Relaxed point defects in SiBeIr2 (Fm-3m)

Each is one defect in a periodic cell, named by the atoms that it adds and removes. Nearby atoms may have rearranged, and its site needn't be the most stable one. Unless it was free, the lattice is the bulk crystal's, which may come from another functional.

One interstitial H atom (Be8HIr16Si8, net moment 0.3 μB), relaxed in r2SCAN with the lattice free:
33
Lattice="5.6663 -0.0001 -5.6663 0.0153 -5.9321 5.6817 -5.6969 0 -5.6969" pbc="T T T"
Ir -1.468 -1.722 -7.094
Ir 1.35 -1.475 -7.084
Si -0.04 -5.92 -5.666
Be -0.04 -2.992 -5.666
Si 2.784 -2.909 -5.649
Ir -4.301 -1.472 -4.261
Ir -1.457 -1.475 -4.276
Ir -1.463 -4.432 -4.23
Ir 1.381 -4.435 -4.245
Ir 1.381 -1.467 -4.246
Ir 4.219 -1.475 -4.215
Be -0.049 -5.92 -2.815
Si 2.801 -5.92 -2.825
Be 2.802 -2.992 -2.825
Be -2.88 -2.915 -2.84
Si -0.022 -2.909 -2.842
H -1.452 -5.92 -1.412
Ir 4.229 -4.523 -1.397
Ir -4.27 -4.432 -1.423
Ir 1.365 -4.432 -1.402
Ir -1.452 -4.185 -1.412
Ir 1.412 -1.475 -1.407
Ir -1.452 -1.384 -1.412
Be -2.855 -5.92 -0.009
Si -0.029 -5.92 0.011
Be 2.826 -5.92 0.007
Si 2.799 -2.998 0.033
Be -0.025 -2.915 0.015
Ir -1.442 -4.432 1.405
Ir 1.396 -4.44 1.436
Si -0.007 -2.998 2.839
Be -0.033 -5.92 2.866
Si 2.821 -5.92 2.861
